Relaxed structures: Im-3m Cr(111) on P63mc CdS(0001)B

4 cells of Cr(111) on 4 of CdS(0001)B, with [1-10] along [11-20]; the film is strained by −0.6% and −0.6% in the plane and +0.6% along its normal. The learned potential PET-MAD placed the film on the substrate, for up to three pairs of terminations. DFT then relaxed up to 6 Å on each side of the interface, with the rest of the substrate held and the rest of the film rigid, and the same atoms of each slab alone.

The interface (Cd28Cr56S28), relaxed in r2SCAN+rVV10:
112
Lattice="8.2985 0 0 4.1492 7.1867 0 0 0 48" pbc="T T F"
S 6.231 3.59 6.531
Cd 6.233 1.442 8.028
Cd 4.374 4.672 8.02
Cd 8.091 4.669 8.014
S 10.378 5.995 8.616
Cd 2.078 1.209 9.049
S 4.162 2.407 9.183
S 8.299 2.41 9.188
S 6.234 5.991 9.18
Cd 10.372 5.987 11.289
Cd 4.175 2.408 11.698
Cd 8.274 2.408 11.701
Cd 6.224 5.958 11.694
S 2.075 1.198 12.425
S 6.224 1.198 12.425
S 4.149 4.791 12.425
S 8.299 4.791 12.425
Cd 2.075 1.198 14.965
Cd 6.224 1.198 14.965
Cd 4.149 4.791 14.965
Cd 8.299 4.791 14.965
S 4.149 2.396 15.805
S 8.298 2.396 15.805
S 6.224 5.989 15.805
S 10.373 5.989 15.805
Cd 4.149 2.396 18.346
Cd 8.298 2.396 18.346
Cd 6.224 5.989 18.346
Cd 10.373 5.989 18.346
S 2.075 1.198 19.185
S 6.224 1.198 19.185
S 4.149 4.791 19.185
S 8.299 4.791 19.185
Cd 2.075 1.198 21.726
Cd 6.224 1.198 21.726
Cd 4.149 4.791 21.726
Cd 8.299 4.791 21.726
S 4.149 2.396 22.566
S 8.298 2.396 22.566
S 6.224 5.989 22.566
S 10.373 5.989 22.566
Cd 4.162 2.441 25.122
Cd 8.311 2.433 25.118
Cd 6.245 6.018 25.12
Cd 10.409 6.021 25.069
S 8.336 4.83 25.949
S 2.092 1.234 25.978
S 6.232 1.231 25.955
S 4.179 4.834 25.985
Cd 6.117 0.562 28.417
Cd 9.147 4.998 28.366
Cd 3.778 5.455 28.439
Cd 1.951 1.243 28.5
S 6.873 5.745 29.543
S 7.757 2.378 29.674
S 4.229 2.977 29.682
Cr 4.094 0.249 30.391
Cr 8.312 0.2 30.42
Cr 10.398 3.661 30.424
Cr 6.181 3.796 30.514
Cr 6.19 1.339 31.247
Cr 8.369 4.94 31.251
Cr 4.092 4.956 31.277
Cr 2.045 1.339 31.372
Cr 4.139 2.533 32.121
Cr 8.291 2.566 32.094
Cr 6.196 6.145 32.052
Cr 10.359 6.144 32.074
Cr 8.273 0.137 32.962
Cr 4.152 0.152 32.955
Cr 10.349 3.747 32.974
Cr 6.21 3.751 32.971
Cr 2.059 1.345 33.831
Cr 6.215 1.35 33.803
Cr 4.135 4.938 33.807
Cr 8.284 4.945 33.797
Cr 6.212 6.14 34.646
Cr 4.138 2.544 34.661
Cr 8.281 2.544 34.657
Cr 10.36 6.137 34.657
Cr 4.137 0.147 35.513
Cr 8.286 0.147 35.515
Cr 6.212 3.745 35.519
Cr 10.358 3.743 35.517
Cr 2.063 1.347 36.362
Cr 6.212 1.347 36.362
Cr 4.138 4.94 36.362
Cr 8.287 4.94 36.362
Cr 4.138 2.545 37.219
Cr 8.287 2.545 37.219
Cr 6.212 6.138 37.219
Cr 10.361 6.138 37.219
Cr 4.138 0.149 38.076
Cr 8.287 0.149 38.076
Cr 6.212 3.742 38.076
Cr 10.361 3.742 38.076
Cr 2.063 1.347 38.933
Cr 6.212 1.347 38.933
Cr 4.138 4.94 38.933
Cr 8.287 4.94 38.933
Cr 4.138 2.545 39.79
Cr 8.287 2.545 39.79
Cr 6.212 6.138 39.79
Cr 10.361 6.138 39.79
Cr 4.138 0.149 40.647
Cr 8.287 0.149 40.647
Cr 6.212 3.742 40.647
Cr 10.361 3.742 40.647
Cr 2.063 1.347 41.505
Cr 6.212 1.347 41.505
Cr 4.138 4.94 41.505
Cr 8.287 4.94 41.505

The strained slab of Im-3m Cr(111) alone (Cr56), relaxed in r2SCAN+rVV10:
56
Lattice="8.2985 0 0 4.1492 7.1867 0 0 0 25.6" pbc="T T F"
Cr 2.077 3.529 7.256
Cr 6.226 3.529 7.256
Cr 4.152 7.122 7.256
Cr 8.301 7.122 7.256
Cr 2.071 1.13 8.183
Cr 6.22 1.13 8.183
Cr 4.146 4.723 8.183
Cr 8.295 4.723 8.183
Cr 4.151 2.331 8.89
Cr 8.3 2.331 8.89
Cr 6.225 5.924 8.89
Cr 10.375 5.924 8.89
Cr 2.072 3.526 9.829
Cr 6.221 3.526 9.829
Cr 4.146 7.119 9.829
Cr 8.296 7.119 9.829
Cr 2.07 1.13 10.673
Cr 6.22 1.13 10.673
Cr 4.145 4.723 10.673
Cr 8.294 4.723 10.673
Cr 4.143 2.326 11.516
Cr 8.293 2.326 11.516
Cr 6.218 5.92 11.516
Cr 10.367 5.92 11.516
Cr 2.068 3.524 12.382
Cr 6.218 3.524 12.382
Cr 4.143 7.117 12.382
Cr 8.292 7.117 12.382
Cr 2.069 1.129 13.229
Cr 6.219 1.129 13.229
Cr 4.144 4.722 13.229
Cr 8.293 4.722 13.229
Cr 4.144 2.327 14.086
Cr 8.293 2.327 14.086
Cr 6.219 5.92 14.086
Cr 10.368 5.92 14.086
Cr 2.069 3.525 14.943
Cr 6.219 3.525 14.943
Cr 4.144 7.118 14.943
Cr 8.293 7.118 14.943
Cr 2.069 1.129 15.8
Cr 6.219 1.129 15.8
Cr 4.144 4.722 15.8
Cr 8.293 4.722 15.8
Cr 4.144 2.327 16.657
Cr 8.293 2.327 16.657
Cr 6.219 5.92 16.657
Cr 10.368 5.92 16.657
Cr 2.069 3.525 17.514
Cr 6.219 3.525 17.514
Cr 4.144 7.118 17.514
Cr 8.293 7.118 17.514
Cr 2.069 1.129 18.372
Cr 6.219 1.129 18.372
Cr 4.144 4.722 18.372
Cr 8.293 4.722 18.372

The interface (Cd28Cr56S28), relaxed in r2SCAN+rVV10:
112
Lattice="8.2985 0 0 4.1492 7.1867 0 0 0 46.08" pbc="T T F"
Cd 4.296 2.491 6.511
Cd 8.172 2.491 6.511
Cd 6.229 5.843 6.517
S 6.235 0.998 6.557
S 2.083 1.212 6.619
S 3.968 4.913 6.566
S 8.49 4.913 6.569
Cd 6.229 1.141 9.075
Cd 4.1 4.825 9.085
Cd 8.352 4.825 9.087
Cd 2.08 1.206 9.198
S 4.177 2.412 9.955
S 8.28 2.411 9.955
S 6.226 5.973 9.956
S 10.375 5.995 10.021
Cd 4.149 2.396 12.506
Cd 8.298 2.396 12.506
Cd 6.224 5.989 12.506
Cd 10.373 5.989 12.506
S 2.075 1.198 13.346
S 6.224 1.198 13.346
S 4.149 4.791 13.346
S 8.299 4.791 13.346
Cd 2.075 1.198 15.887
Cd 6.224 1.198 15.887
Cd 4.149 4.791 15.887
Cd 8.299 4.791 15.887
S 4.149 2.396 16.727
S 8.298 2.396 16.727
S 6.224 5.989 16.727
S 10.373 5.989 16.727
Cd 4.149 2.396 19.267
Cd 8.298 2.396 19.267
Cd 6.224 5.989 19.267
Cd 10.373 5.989 19.267
S 2.075 1.198 20.107
S 6.224 1.198 20.107
S 4.149 4.791 20.107
S 8.299 4.791 20.107
Cd 2.075 1.198 22.648
Cd 6.224 1.198 22.648
Cd 4.149 4.791 22.648
Cd 8.299 4.791 22.648
S 4.093 2.38 23.454
S 6.236 6.031 23.46
S 8.302 2.35 23.582
S 10.378 5.981 23.564
Cd 8.288 0.982 25.745
Cd 3.339 3.058 25.776
Cd 7.168 6.044 25.907
S 5.897 3.776 26.046
Cd 9.984 5.812 26.179
Cd 4.274 5.256 27.302
S 8.477 3.871 27.749
S 2.453 1.23 27.789
S 6.118 1.166 27.907
Cr 8.396 7.067 28.327
Cr 6.329 3.597 28.391
Cr 8.458 0.425 28.466
Cr 2.292 3.618 28.453
Cr 4.296 2.409 29.283
Cr 6.297 6.107 29.315
Cr 10.568 6.132 29.258
Cr 8.437 2.465 29.554
Cr 4.294 4.873 30.117
Cr 8.429 4.871 30.068
Cr 2.222 1.296 30.216
Cr 6.365 1.297 30.247
Cr 4.288 0.047 31.019
Cr 2.248 3.695 31.011
Cr 6.324 3.685 31.027
Cr 0.136 0.094 31.061
Cr 4.285 2.474 31.871
Cr 8.433 2.489 31.932
Cr 6.359 6.07 31.861
Cr 10.509 6.069 31.852
Cr 2.22 1.283 32.735
Cr 6.347 1.28 32.747
Cr 4.281 4.878 32.723
Cr 8.434 4.872 32.71
Cr 0.132 0.078 33.588
Cr 4.282 0.078 33.58
Cr 2.211 3.682 33.583
Cr 6.351 3.682 33.585
Cr 4.279 2.478 34.433
Cr 8.428 2.478 34.433
Cr 6.353 6.071 34.433
Cr 10.502 6.071 34.433
Cr 2.204 1.28 35.291
Cr 6.353 1.28 35.291
Cr 4.279 4.873 35.291
Cr 8.428 4.873 35.291
Cr 0.129 0.082 36.148
Cr 4.279 0.082 36.148
Cr 2.204 3.675 36.148
Cr 6.353 3.675 36.148
Cr 4.279 2.478 37.005
Cr 8.428 2.478 37.005
Cr 6.353 6.071 37.005
Cr 10.502 6.071 37.005
Cr 2.204 1.28 37.862
Cr 6.353 1.28 37.862
Cr 4.279 4.873 37.862
Cr 8.428 4.873 37.862
Cr 0.129 0.082 38.719
Cr 4.279 0.082 38.719
Cr 2.204 3.675 38.719
Cr 6.353 3.675 38.719
Cr 4.279 2.478 39.576
Cr 8.428 2.478 39.576
Cr 6.353 6.071 39.576
Cr 10.502 6.071 39.576
